Relaxed crystal structures

LaC6N9 (Cmcm), relaxed in r2SCAN:
{"group": "Cmcm", "cell": {"a": 7.965, "b": 11.714, "c": 10.372}, "sites": [["La", "4c", 0, 0.2131, 0.25], ["C", "8g", 0.1408, 0.9137, 0.25], ["C", "16h", 0.1418, 0.3556, 0.5497], ["N", "4c", 0, 0.9696, 0.25], ["N", "8f", 0, 0.3412, 0.0098], ["N", "8g", 0.2284, 0.3692, 0.25], ["N", "16h", 0.225, 0.1349, 0.0949]]}

NaLa(CN2)2 (I422), relaxed in r2SCAN:
{"group": "I422", "cell": {"a": 5.674, "c": 6.352}, "sites": [["La", "2a", 0, 0, 0], ["Na", "2b", 0, 0, 0.5], ["C", "4d", 0, 0.5, 0.25], ["N", "8j", 0.153, 0.653, 0.25]]}

Li3La(CN2)3 (R3c), relaxed in r2SCAN:
{"group": "R3c", "cell": {"a": 6.159, "c": 31.858}, "sites": [["La", "6a", 0, 0, 0.3333], ["Li", "6a", 0, 0, 0.1849], ["Li", "6a", 0, 0, 0.0495], ["Li", "6a", 0, 0, 0.4656], ["C", "18b", 0.3225, 1.0103, 0.2482], ["N", "18b", 0.3373, 1.0331, 0.2864], ["N", "18b", 0.3113, 0.9834, 0.2096]]}

LaP3N6 (Pa-3), relaxed in r2SCAN:
{"group": "Pa-3", "cell": {"a": 10.079}, "sites": [["La", "8c", 0.3682, 0.3682, 0.3682], ["P", "24d", 0.1026, 0.1841, 0.333], ["N", "24d", 0.321, 0.2471, 0.109], ["N", "24d", 0.0816, 0.2835, -0.0096]]}

LaLu(CN2)3 (R3c), relaxed in r2SCAN:
{"group": "R3c", "cell": {"a": 6.633, "c": 29.746}, "sites": [["La", "6a", 0, 0, 0.3333], ["Lu", "6a", 0, 0, 0.1576], ["C", "18b", 0.2751, 0.9741, 0.2438], ["N", "18b", 0.2474, 0.9019, 0.2824], ["N", "18b", 0.2988, 0.048, 0.2053]]}
